Relaxed structures: Im-3m Li(100) on Cmcm ZrSi2(010)

9 cells of Li(100) on 8 of ZrSi2(010), with [010] along [101]; the film is strained by −0.1% and −0.6% in the plane and +0.7% along its normal. The learned potential PET-MAD placed the film on the substrate, for up to three pairs of terminations. DFT then relaxed up to 6 Å on each side of the interface, with the rest of the substrate held and the rest of the film rigid, and the same atoms of each slab alone.

The interface (Li63Si64Zr32), relaxed in r2SCAN+rVV10:
159
Lattice="7.3272 7.3641 0 -7.3272 7.3641 0 0 0 38.4" pbc="T T F"
Zr -0.92 3.681 6.964
Zr 2.744 3.681 6.964
Zr -4.583 7.363 6.964
Zr -0.92 7.363 6.964
Zr 2.744 7.363 6.964
Zr 6.407 7.363 6.964
Zr -0.92 11.045 6.964
Zr 2.744 11.045 6.964
Si 0.914 1.838 7.302
Si -2.75 5.52 7.302
Si 0.914 5.52 7.302
Si 4.578 5.52 7.302
Si -2.75 9.202 7.302
Si 0.914 9.202 7.302
Si 4.578 9.202 7.302
Si 0.914 12.884 7.302
Si -0.917 1.84 8.989
Si -4.581 5.522 8.989
Si -0.917 5.522 8.989
Si 2.747 5.522 8.989
Si -4.581 9.204 8.989
Si -0.917 9.204 8.989
Si 2.747 9.204 8.989
Si -0.917 12.886 8.989
Zr -2.749 3.68 9.897
Zr 0.915 3.68 9.897
Zr -6.413 7.362 9.897
Zr -2.749 7.362 9.897
Zr 0.915 7.362 9.897
Zr 4.578 7.362 9.897
Zr -2.749 11.044 9.897
Zr 0.915 11.044 9.897
Si 0.916 1.841 12.008
Si -0.916 3.682 12.01
Si 2.748 3.682 12.01
Si -2.748 5.523 12.008
Si 0.916 5.523 12.008
Si 4.58 5.523 12.008
Si -4.58 7.364 12.01
Si -0.916 7.364 12.01
Si 2.748 7.364 12.01
Si 6.411 7.364 12.01
Si -2.748 9.205 12.008
Si 0.916 9.205 12.008
Si 4.58 9.205 12.008
Si -0.916 11.046 12.01
Si 2.748 11.046 12.01
Si 0.916 12.887 12.008
Zr -0.916 1.841 14.147
Zr -4.58 5.523 14.147
Zr -0.916 5.523 14.147
Zr 2.748 5.523 14.147
Zr -4.579 9.205 14.147
Zr -0.916 9.205 14.147
Zr 2.748 9.205 14.147
Zr -0.916 12.887 14.147
Si -2.748 3.682 14.942
Si 0.916 3.682 14.942
Si -6.411 7.364 14.942
Si -2.748 7.364 14.942
Si 0.916 7.364 14.942
Si 4.58 7.364 14.942
Si -2.748 11.046 14.942
Si 0.916 11.046 14.942
Si -0.916 3.682 16.49
Si 2.749 3.682 16.488
Si -4.577 7.362 16.489
Si -0.914 7.364 16.488
Si 2.748 7.367 16.49
Si 6.413 7.364 16.484
Si -0.913 11.046 16.49
Si 2.75 11.046 16.491
Zr 0.917 1.84 17.294
Zr -2.748 5.522 17.308
Zr 0.916 5.527 17.302
Zr 4.582 5.525 17.293
Zr -2.744 9.201 17.3
Zr 0.922 9.206 17.308
Zr 4.579 9.207 17.299
Zr 0.922 12.886 17.297
Si 0.92 3.689 19.442
Si -2.745 11.04 19.439
Si -0.902 12.88 19.446
Si -0.925 1.85 19.452
Si -2.757 3.689 19.485
Si -4.565 5.518 19.491
Si -0.923 5.545 19.472
Si 2.74 5.522 19.457
Si -6.398 7.352 19.452
Si -2.725 7.353 19.468
Si 0.902 7.374 19.473
Si 4.573 7.378 19.457
Si -4.565 9.207 19.455
Si -0.901 9.183 19.467
Si 2.742 9.211 19.498
Si 0.936 11.039 19.48
Li -0.915 3.689 21.298
Li 2.756 3.682 21.316
Li -4.59 7.377 21.347
Li 6.415 7.362 21.307
Li -0.904 11.042 21.28
Li 0.932 1.835 21.353
Li 4.574 5.53 21.355
Li 0.796 5.628 21.438
Li 2.766 7.346 21.358
Li -2.611 9.096 21.431
Li 2.757 11.053 21.441
Li 4.614 9.191 21.509
Li 0.893 12.897 21.477
Li -2.416 5.841 21.646
Li 0.607 8.914 21.639
Li 0.033 2.825 23.919
Li 2.531 5.087 23.945
Li -4.363 9.542 23.867
Li -1.89 11.782 23.857
Li 4.954 7.245 24.037
Li -6.759 7.386 23.95
Li -2.711 3.575 24.21
Li 0.899 11.263 24.208
Li -0.221 6.038 24.282
Li -4.109 6.291 24.284
Li 2.33 8.526 24.279
Li -1.581 8.718 24.281
Li 0.306 3.769 26.5
Li -2.136 6.224 26.5
Li 2.748 6.224 26.5
Li -4.579 8.678 26.5
Li 0.306 8.678 26.5
Li 5.191 8.678 26.5
Li -2.136 11.133 26.5
Li 2.748 11.133 26.5
Li 0.306 13.588 26.5
Li 0.303 1.317 28.195
Li -2.139 3.772 28.195
Li 2.746 3.772 28.195
Li -4.581 6.226 28.195
Li 0.303 6.226 28.195
Li 5.188 6.226 28.195
Li -2.139 8.681 28.195
Li 2.746 8.681 28.195
Li 0.303 11.136 28.195
Li 0.302 3.777 29.885
Li -2.14 6.231 29.885
Li 2.745 6.231 29.885
Li -4.582 8.686 29.885
Li 0.302 8.686 29.885
Li 5.187 8.686 29.885
Li -2.14 11.141 29.885
Li 2.745 11.141 29.885
Li 0.302 13.595 29.885
Li 0.299 1.324 31.747
Li -2.144 3.779 31.747
Li 2.741 3.779 31.747
Li -4.586 6.233 31.747
Li 0.299 6.233 31.747
Li 5.184 6.233 31.747
Li -2.144 8.688 31.747
Li 2.741 8.688 31.747
Li 0.299 11.143 31.747

The strained slab of Im-3m Li(100) alone (Li63), relaxed in r2SCAN+rVV10:
63
Lattice="7.3272 7.3641 0 -7.3272 7.3641 0 0 0 24" pbc="T T F"
Li 0.31 1.304 6.699
Li -2.133 3.758 6.699
Li 2.752 3.758 6.699
Li -4.575 6.213 6.699
Li 0.31 6.213 6.699
Li 5.194 6.213 6.699
Li -2.133 8.668 6.699
Li 2.752 8.668 6.699
Li 0.31 11.123 6.699
Li 0.311 3.756 8.576
Li -2.132 6.211 8.576
Li 2.753 6.211 8.576
Li -4.574 8.666 8.576
Li 0.311 8.666 8.576
Li 5.196 8.666 8.576
Li -2.132 11.12 8.576
Li 2.753 11.12 8.576
Li 0.311 13.575 8.576
Li 0.313 1.299 10.339
Li -2.13 3.754 10.339
Li 2.755 3.753 10.339
Li -4.572 6.208 10.339
Li 0.313 6.208 10.339
Li 5.198 6.208 10.339
Li -2.13 8.663 10.339
Li 2.755 8.663 10.339
Li 0.313 11.118 10.339
Li 0.314 3.751 12.001
Li -2.128 6.206 12.001
Li 2.757 6.206 12.001
Li -4.57 8.66 12.001
Li 0.314 8.66 12.001
Li 5.199 8.66 12.001
Li -2.128 11.115 12.001
Li 2.757 11.115 12.001
Li 0.314 13.57 12.001
Li 0.312 1.299 13.696
Li -2.131 3.754 13.696
Li 2.754 3.753 13.696
Li -4.573 6.208 13.696
Li 0.312 6.208 13.696
Li 5.196 6.208 13.696
Li -2.131 8.663 13.696
Li 2.754 8.663 13.696
Li 0.312 11.118 13.696
Li 0.311 3.758 15.386
Li -2.132 6.213 15.386
Li 2.753 6.213 15.386
Li -4.574 8.668 15.386
Li 0.311 8.668 15.386
Li 5.196 8.668 15.386
Li -2.132 11.123 15.386
Li 2.753 11.123 15.386
Li 0.311 13.577 15.386
Li 0.307 1.306 17.248
Li -2.135 3.761 17.248
Li 2.75 3.761 17.248
Li -4.578 6.215 17.248
Li 0.307 6.215 17.248
Li 5.192 6.215 17.248
Li -2.135 8.67 17.248
Li 2.75 8.67 17.248
Li 0.307 11.125 17.248

The interface (Li63Si64Zr32), relaxed in r2SCAN+rVV10:
159
Lattice="7.3272 7.3641 0 -7.3272 7.3641 0 0 0 38.4" pbc="T T F"
Si -0.919 1.839 6.748
Si -4.582 5.521 6.748
Si -0.919 5.521 6.748
Si 2.745 5.521 6.748
Si -4.582 9.203 6.748
Si -0.919 9.203 6.748
Si 2.745 9.203 6.748
Si -0.919 12.885 6.748
Zr -2.751 3.681 7.337
Zr 0.913 3.681 7.337
Zr -6.414 7.363 7.337
Zr -2.751 7.363 7.337
Zr 0.913 7.363 7.337
Zr 4.576 7.363 7.337
Zr -2.751 11.045 7.337
Zr 0.913 11.045 7.337
Si 0.916 1.842 9.451
Si -0.918 3.683 9.454
Si 2.746 3.683 9.454
Si -2.748 5.524 9.451
Si 0.916 5.524 9.451
Si 4.579 5.524 9.451
Si -4.581 7.365 9.454
Si -0.918 7.365 9.454
Si 2.746 7.365 9.454
Si 6.41 7.365 9.454
Si -2.748 9.206 9.451
Si 0.916 9.206 9.451
Si 4.579 9.206 9.451
Si -0.918 11.047 9.454
Si 2.746 11.047 9.454
Si 0.916 12.888 9.451
Zr -0.916 1.841 11.602
Zr -4.58 5.523 11.602
Zr -0.916 5.523 11.602
Zr 2.748 5.523 11.602
Zr -4.579 9.205 11.602
Zr -0.916 9.205 11.602
Zr 2.748 9.205 11.602
Zr -0.916 12.887 11.602
Si -2.748 3.682 12.397
Si 0.916 3.682 12.397
Si -6.411 7.364 12.397
Si -2.748 7.364 12.397
Si 0.916 7.364 12.397
Si 4.58 7.364 12.397
Si -2.748 11.046 12.397
Si 0.916 11.046 12.397
Si -0.916 3.682 13.938
Si 2.748 3.682 13.938
Si -4.58 7.364 13.938
Si -0.916 7.364 13.938
Si 2.748 7.364 13.938
Si 6.411 7.364 13.938
Si -0.916 11.046 13.938
Si 2.748 11.046 13.938
Zr 0.916 1.841 14.733
Zr -2.748 5.523 14.733
Zr 0.916 5.523 14.733
Zr 4.58 5.523 14.733
Zr -2.748 9.205 14.733
Zr 0.916 9.205 14.733
Zr 4.58 9.205 14.733
Zr 0.916 12.887 14.733
Si -0.91 1.833 16.898
Si -2.753 3.681 16.908
Si 0.916 3.681 16.889
Si -4.583 5.519 16.912
Si -0.914 5.533 16.898
Si 2.746 5.532 16.899
Si -6.411 7.369 16.887
Si -2.754 7.368 16.891
Si 0.916 7.37 16.896
Si 4.586 7.368 16.891
Si -4.585 9.197 16.899
Si -0.912 9.214 16.911
Si 2.744 9.213 16.911
Si -2.742 11.045 16.908
Si 0.916 11.042 16.914
Si -0.912 12.883 16.912
Zr -0.89 3.667 19.009
Zr 2.722 3.667 19.009
Zr -4.603 7.382 19.019
Zr -0.934 7.383 19.017
Zr 2.767 7.383 19.017
Zr 6.434 7.382 19.019
Zr -0.895 11.03 19.073
Zr 2.727 11.031 19.073
Si -2.751 5.525 19.655
Si 0.916 5.525 19.666
Si 4.583 5.525 19.658
Si -2.788 9.204 19.856
Si 4.62 9.204 19.852
Si 0.916 12.914 20.011
Si 0.915 1.886 20.274
Si 0.917 9.127 20.294
Li -2.478 3.8 21.512
Li -3.016 11.163 21.513
Li -4.408 5.682 21.61
Li 0.918 7.013 21.646
Li -1.085 13.045 21.612
Li -6.411 7.352 21.729
Li -1.165 9.135 21.708
Li 2.999 9.134 21.707
Li 0.917 11.146 21.797
Li 0.915 3.968 21.882
Li -1.254 1.497 22.046
Li -4.244 8.863 22.045
Li -1.765 6.364 22.161
Li 3.598 6.359 22.168
Li 0.917 8.941 23.406
Li -1.431 11.139 23.739
Li 3.263 11.138 23.738
Li 0.915 13.119 23.755
Li 0.913 1.399 24.449
Li -1.291 3.845 24.528
Li 3.12 3.842 24.529
Li 0.915 6.155 24.564
Li -3.823 6.443 24.635
Li 5.654 6.442 24.638
Li -1.649 8.486 24.73
Li 3.479 8.485 24.73
Li 0.915 10.935 25.279
Li 0.913 3.722 26.589
Li -1.529 6.177 26.589
Li 3.356 6.177 26.589
Li -3.971 8.632 26.589
Li 0.913 8.632 26.589
Li 5.798 8.632 26.589
Li -1.529 11.086 26.589
Li 3.356 11.086 26.589
Li 0.913 13.541 26.589
Li 0.911 1.27 28.285
Li -1.532 3.725 28.285
Li 3.353 3.725 28.285
Li -3.974 6.179 28.285
Li 0.911 6.179 28.285
Li 5.795 6.179 28.285
Li -1.532 8.634 28.285
Li 3.353 8.634 28.285
Li 0.911 11.089 28.285
Li 0.91 3.73 29.975
Li -1.533 6.184 29.975
Li 3.352 6.184 29.975
Li -3.975 8.639 29.975
Li 0.91 8.639 29.975
Li 5.794 8.639 29.975
Li -1.533 11.094 29.975
Li 3.352 11.094 29.975
Li 0.91 13.548 29.975
Li 0.906 1.277 31.836
Li -1.536 3.732 31.836
Li 3.349 3.732 31.836
Li -3.979 6.187 31.836
Li 0.906 6.187 31.836
Li 5.791 6.187 31.836
Li -1.536 8.641 31.836
Li 3.349 8.641 31.836
Li 0.906 11.096 31.836

The interface (Li63Si64Zr32), relaxed in r2SCAN+rVV10:
159
Lattice="7.3272 7.3641 0 -7.3272 7.3641 0 0 0 38.4" pbc="T T F"
Si 0.911 1.836 6.772
Si -0.914 3.683 6.774
Si 2.749 3.683 6.774
Si -2.752 5.518 6.772
Si 0.911 5.518 6.772
Si 4.575 5.518 6.772
Si -4.578 7.365 6.774
Si -0.914 7.365 6.774
Si 2.749 7.365 6.774
Si 6.413 7.365 6.774
Si -2.752 9.2 6.772
Si 0.911 9.2 6.772
Si 4.575 9.2 6.772
Si -0.914 11.047 6.774
Si 2.749 11.047 6.774
Si 0.911 12.882 6.772
Zr -0.917 1.838 8.947
Zr -4.581 5.52 8.947
Zr -0.917 5.52 8.947
Zr 2.746 5.52 8.947
Zr -4.581 9.202 8.947
Zr -0.917 9.202 8.947
Zr 2.746 9.202 8.947
Zr -0.917 12.884 8.947
Si -2.749 3.68 9.688
Si 0.915 3.68 9.688
Si -6.413 7.362 9.688
Si -2.749 7.362 9.688
Si 0.915 7.362 9.688
Si 4.578 7.362 9.688
Si -2.749 11.044 9.688
Si 0.915 11.044 9.688
Si -0.916 3.682 11.247
Si 2.748 3.682 11.247
Si -4.58 7.364 11.247
Si -0.916 7.364 11.247
Si 2.748 7.364 11.247
Si 6.411 7.364 11.247
Si -0.916 11.046 11.247
Si 2.748 11.046 11.247
Zr 0.916 1.841 12.042
Zr -2.748 5.523 12.042
Zr 0.916 5.523 12.042
Zr 4.58 5.523 12.042
Zr -2.748 9.205 12.042
Zr 0.916 9.205 12.042
Zr 4.58 9.205 12.042
Zr 0.916 12.887 12.042
Si -0.916 1.841 14.18
Si -2.748 3.682 14.178
Si 0.916 3.682 14.178
Si -4.58 5.523 14.18
Si -0.916 5.523 14.18
Si 2.748 5.523 14.18
Si -6.411 7.364 14.178
Si -2.748 7.364 14.178
Si 0.916 7.364 14.178
Si 4.58 7.364 14.178
Si -4.579 9.205 14.18
Si -0.916 9.205 14.18
Si 2.748 9.205 14.18
Si -2.748 11.046 14.178
Si 0.916 11.046 14.178
Si -0.916 12.887 14.18
Zr -0.915 3.669 16.315
Zr 2.739 3.687 16.314
Zr -4.574 7.353 16.316
Zr -0.915 7.377 16.321
Zr 2.743 7.353 16.316
Zr 6.412 7.364 16.312
Zr -0.915 11.033 16.314
Zr 2.758 11.051 16.314
Si 4.581 5.514 17.148
Si 0.917 12.878 17.148
Si 0.937 1.833 17.173
Si -2.72 5.523 17.182
Si 0.89 5.523 17.183
Si -2.775 9.205 17.182
Si 0.944 9.205 17.181
Si 4.561 9.197 17.172
Si -0.914 1.83 18.707
Si -4.566 5.529 18.73
Si 2.737 5.529 18.731
Si -0.915 9.22 18.722
Si -0.914 12.852 18.738
Si -0.915 5.527 18.848
Si -4.596 9.188 18.855
Si 2.767 9.188 18.85
Zr -2.744 3.674 19.328
Zr 0.915 3.675 19.33
Zr -6.433 7.328 19.296
Zr 4.605 7.328 19.296
Zr -2.738 7.381 19.333
Zr 0.909 7.381 19.333
Zr -2.77 11.046 19.305
Zr 0.942 11.046 19.304
Li -0.919 1.895 21.135
Li -4.37 5.59 21.188
Li 2.54 5.592 21.189
Li -0.914 9.259 21.196
Li -0.907 12.862 21.243
Li -5.005 8.859 21.347
Li 3.172 8.862 21.342
Li -0.915 5.619 21.422
Li -3.415 10.732 22.208
Li 1.579 10.726 22.208
Li -2.757 3.674 22.697
Li 0.928 3.677 22.694
Li -2.785 7.729 22.684
Li 0.957 7.723 22.683
Li -6.114 6.26 23.012
Li 4.306 6.275 22.99
Li 6.436 8.222 23.386
Li -0.915 11.021 23.368
Li -5.531 8.624 24.633
Li 3.728 8.621 24.629
Li -3.395 5.816 24.749
Li 1.592 5.815 24.746
Li -0.907 3.527 24.936
Li -0.907 8.415 24.865
Li -3.412 10.897 24.961
Li 1.599 10.894 24.96
Li -0.91 13.271 25.114
Li -0.906 1.051 26.638
Li -3.348 3.506 26.638
Li 1.537 3.506 26.638
Li -5.79 5.96 26.638
Li -0.906 5.96 26.638
Li 3.979 5.96 26.638
Li -3.348 8.415 26.638
Li 1.537 8.415 26.638
Li -0.906 10.87 26.638
Li -0.908 3.508 28.333
Li -3.351 5.963 28.333
Li 1.534 5.963 28.333
Li -5.793 8.418 28.333
Li -0.908 8.418 28.333
Li 3.976 8.418 28.333
Li -3.351 10.872 28.333
Li 1.534 10.872 28.333
Li -0.908 13.327 28.333
Li -0.909 1.059 30.023
Li -3.352 3.513 30.023
Li 1.533 3.513 30.023
Li -5.794 5.968 30.023
Li -0.909 5.968 30.023
Li 3.975 5.968 30.023
Li -3.352 8.423 30.023
Li 1.533 8.423 30.023
Li -0.909 10.877 30.023
Li -0.913 3.515 31.885
Li -3.355 5.97 31.885
Li 1.53 5.97 31.885
Li -5.798 8.425 31.885
Li -0.913 8.425 31.885
Li 3.972 8.425 31.885
Li -3.355 10.88 31.885
Li 1.53 10.88 31.885
Li -0.913 13.334 31.885
